Relaxed surfaces of Sc11B20Hg4 (P-6m2)

Miller indices refer to the conventional cell with roughly a = 3.2 Å, c = 48.6 Å. A slab's termination, or an adsorbate's site, needn't be the most stable one. Unless it was free, the lattice is the bulk crystal's, which may come from another functional.

A (10-14) slab (80 B, 16 Hg and 44 Sc atoms), relaxed in r2SCAN with the first 53 atoms held:
140
Lattice="3.1557 0 0 0 49.7991 0 0 0 25.7587" pbc="T T F"
B 0 38.014 10.89
B 0 13.477 10.972
B 1.578 34.376 11.005
B 1.578 9.824 11.083
Hg 1.578 26.511 11.103
Sc 1.578 43.364 11.16
B 1.578 2.551 11.315
B 0 48.716 11.431
Sc 0 32.463 11.509
Sc 0 7.911 11.587
B 0 41.449 11.663
B 1.578 37.814 11.779
B 1.578 13.285 11.862
Hg 0 17.489 11.874
Sc 1.578 46.799 11.933
B 1.578 30.523 12.006
B 1.578 5.986 12.087
B 0 2.351 12.203
Sc 0 35.889 12.279
Sc 0 11.337 12.358
B 0 44.883 12.436
Hg 0 20.276 12.501
B 1.578 41.249 12.552
Sc 1.578 0.436 12.706
B 1.578 33.975 12.783
B 1.578 9.425 12.861
B 0 30.315 12.893
B 0 5.786 12.976
Sc 0 14.707 13.116
Hg 0 23.124 13.142
Sc 0 39.327 13.053
B 0 48.316 13.208
B 1.578 44.683 13.324
Sc 1.578 28.493 13.417
Sc 1.578 3.873 13.48
B 1.578 12.877 13.638
B 1.578 37.414 13.556
B 0 9.224 13.75
B 0 33.776 13.672
Hg 0 25.911 13.769
Sc 0 42.764 13.826
B 0 1.951 13.981
B 1.578 48.116 14.097
Sc 1.578 31.863 14.175
Sc 1.578 7.311 14.253
B 1.578 40.849 14.329
B 0 37.214 14.445
B 0 12.685 14.528
Hg 1.578 16.889 14.541
Sc 0 46.2 14.599
B 0 29.923 14.672
B 0 5.386 14.754
B 1.578 1.751 14.87
Sc 0 15.639 7.605
Hg 0 24.471 7.685
B 1.578 35.007 7.806
Sc 0 40.483 7.763
B 1.578 10.444 7.892
Sc 1.578 29.792 8.123
Sc 1.578 5.023 8.205
Hg 0 27.301 8.162
B 1.578 45.615 8.191
B 0 49.412 8.236
B 0 10.351 8.338
B 0 34.913 8.258
B 1.578 38.842 8.423
Sc 0 43.903 8.382
B 1.578 14.267 8.517
Hg 1.578 17.99 8.737
B 1.578 49.293 8.68
B 0 3.377 8.85
Sc 1.578 8.357 8.948
Sc 1.578 32.95 8.897
B 0 38.514 9.134
B 1.578 42.006 9.052
Sc 0 47.243 9.158
B 0 13.983 9.264
B 0 31.071 9.396
B 0 6.541 9.503
Hg 1.578 20.776 9.54
B 1.578 3.054 9.562
Sc 1.578 36.588 9.576
Sc 1.578 12.031 9.653
B 1.578 45.416 9.835
B 0 41.86 9.878
Sc 0 1.148 10.018
B 0 34.549 10.123
B 0 9.991 10.197
B 1.578 6.365 10.334
Hg 1.578 23.688 10.34
B 1.578 30.896 10.255
Sc 1.578 15.399 10.545
Sc 1.578 39.971 10.473
B 1.578 48.887 10.537
Sc 0 29.044 10.727
B 0 45.26 10.7
Sc 0 4.498 10.903
Sc 1.578 10.721 14.945
Sc 1.578 35.261 14.859
B 1.578 44.304 15.059
B 0 40.68 15.223
Hg 1.578 19.613 15.315
Sc 0 49.593 15.288
B 0 33.398 15.43
B 0 8.85 15.502
B 1.578 5.221 15.641
B 1.578 29.719 15.555
Sc 1.578 38.616 15.74
Sc 1.578 14.02 15.911
B 0 44.148 15.925
B 1.578 47.703 15.881
Hg 1.578 22.417 16.118
Sc 0 27.804 16.104
Sc 0 3.173 16.181
B 0 36.709 16.2
B 1.578 8.671 16.336
B 0 12.177 16.295
B 1.578 33.216 16.261
B 1.578 1.251 16.628
Hg 1.578 25.252 16.583
Sc 1.578 42.319 16.6
B 0 47.559 16.708
Sc 0 31.377 16.814
Sc 0 6.859 16.893
B 1.578 36.386 16.91
B 1.578 11.84 16.999
B 0 40.271 17.079
B 0 0.923 17.337
Hg 0 16.167 17.339
B 1.578 29.371 17.409
Sc 1.578 45.66 17.377
B 1.578 4.86 17.499
B 1.578 40.149 17.523
Sc 0 10.18 17.635
Sc 0 34.732 17.554
B 0 43.949 17.569
B 0 4.764 17.943
B 0 29.297 17.863
Sc 1.578 49.08 17.996
Hg 0 19.029 18.08

A (10-11) slab (80 B, 16 Hg and 44 Sc atoms), relaxed in r2SCAN with the first 67 atoms held:
140
Lattice="3.1557 0 0 1.5779 48.6613 0 0 0 28.464" pbc="T T F"
Sc 3.156 6.726 11.701
B 3.156 39.517 11.721
Sc 3.156 10.245 11.899
B 3.156 43.032 11.919
Sc 3.156 13.751 12.096
B 3.156 46.546 12.116
B 1.578 32.405 12.233
B 1.578 1.399 12.314
Sc 3.156 17.2 12.29
B 1.578 35.947 12.432
B 1.578 4.913 12.512
B 1.578 39.466 12.63
B 1.578 8.428 12.709
B 1.578 42.981 12.828
B 1.578 11.948 12.907
Sc 3.156 30.694 13.049
B 1.578 46.495 13.026
B 1.578 15.481 13.106
B 3.156 1.348 13.223
Sc 3.156 34.143 13.243
Hg 1.578 19.586 13.337
B 3.156 4.862 13.421
Sc 3.156 37.649 13.441
Hg 1.578 22.438 13.497
B 3.156 8.377 13.619
Sc 3.156 41.167 13.638
Hg 1.578 25.353 13.661
B 3.156 11.896 13.817
Hg 1.578 28.206 13.822
Sc 3.156 44.685 13.836
B 3.156 15.437 14.016
Sc 3.156 48.201 14.034
B 1.578 32.311 14.053
Sc 1.578 3.055 14.232
B 1.578 35.844 14.251
Sc 1.578 6.573 14.43
B 1.578 39.364 14.449
Sc 1.578 10.091 14.628
B 1.578 42.878 14.647
Sc 1.578 13.597 14.825
B 1.578 46.393 14.845
B 3.156 1.245 15.043
Sc 1.578 17.046 15.019
B 3.156 32.252 14.962
B 3.156 4.76 15.24
B 3.156 35.794 15.161
B 3.156 8.274 15.438
B 3.156 39.312 15.359
B 3.156 11.794 15.636
B 3.156 42.827 15.557
B 3.156 15.327 15.835
Sc 1.578 30.541 15.778
B 3.156 46.341 15.754
B 1.578 1.194 15.952
Sc 1.578 33.989 15.972
B 1.578 4.709 16.15
Hg 3.156 19.432 16.066
Hg 3.156 22.285 16.226
Sc 1.578 37.496 16.169
B 1.578 8.224 16.347
Hg 3.156 25.2 16.39
Sc 1.578 41.014 16.367
B 1.578 11.742 16.545
Hg 3.156 28.052 16.55
Sc 1.578 44.532 16.565
B 1.578 15.284 16.745
Sc 1.578 48.047 16.763
B 1.578 12.126 7.839
B 1.578 15.879 8.062
B 3.156 12.099 8.295
B 3.156 15.833 8.531
Sc 3.156 48.472 8.64
Sc 1.578 3.354 8.868
B 1.578 32.439 8.985
Sc 1.578 6.844 9.073
Sc 1.578 10.234 9.221
B 1.578 36.115 9.166
Sc 1.578 13.926 9.374
B 1.578 39.719 9.367
B 3.156 32.423 9.459
B 1.578 46.914 9.541
B 3.156 1.581 9.637
B 3.156 36.088 9.644
Sc 1.578 17.495 9.658
B 3.156 5.054 9.828
B 3.156 39.702 9.836
B 3.156 8.509 10.042
B 3.156 12.044 10.185
B 3.156 46.705 10.295
B 3.156 15.658 10.397
Sc 1.578 30.668 10.415
B 1.578 1.517 10.495
Hg 3.156 19.84 10.505
Sc 1.578 34.215 10.525
Hg 3.156 22.623 10.593
B 1.578 5.01 10.701
Hg 3.156 25.466 10.757
Sc 1.578 37.82 10.754
B 1.578 8.484 10.917
Hg 3.156 28.242 10.983
Sc 1.578 41.448 10.955
B 1.578 12.014 11.075
Sc 1.578 44.87 11.077
B 1.578 15.611 11.299
B 3.156 32.413 11.339
Sc 1.578 48.393 11.361
Sc 3.156 3.214 11.506
B 3.156 35.988 11.539
B 3.156 32.182 16.783
Sc 3.156 2.913 16.892
B 3.156 35.697 16.967
Sc 3.156 6.443 17.121
B 3.156 39.183 17.157
Sc 3.156 10.049 17.318
B 3.156 42.715 17.402
Sc 3.156 13.434 17.453
B 3.156 46.215 17.56
B 1.578 32.112 17.662
B 1.578 1.108 17.848
Sc 3.156 16.822 17.769
B 1.578 35.634 17.843
B 1.578 4.613 18.033
B 1.578 39.112 18.028
B 1.578 8.203 18.244
B 3.156 1.111 18.345
B 1.578 42.658 18.286
B 1.578 46.053 18.31
B 3.156 4.568 18.523
Sc 3.156 30.473 18.533
Sc 3.156 33.87 18.6
B 3.156 8.168 18.713
Sc 3.156 37.34 18.794
Hg 1.578 19.117 18.959
Sc 3.156 40.759 19.049
Hg 1.578 22.048 19.164
Hg 1.578 25.125 19.337
Sc 3.156 44.559 19.304
Hg 1.578 28.061 19.462
B 1.578 42.568 20.17
B 3.156 42.551 20.606
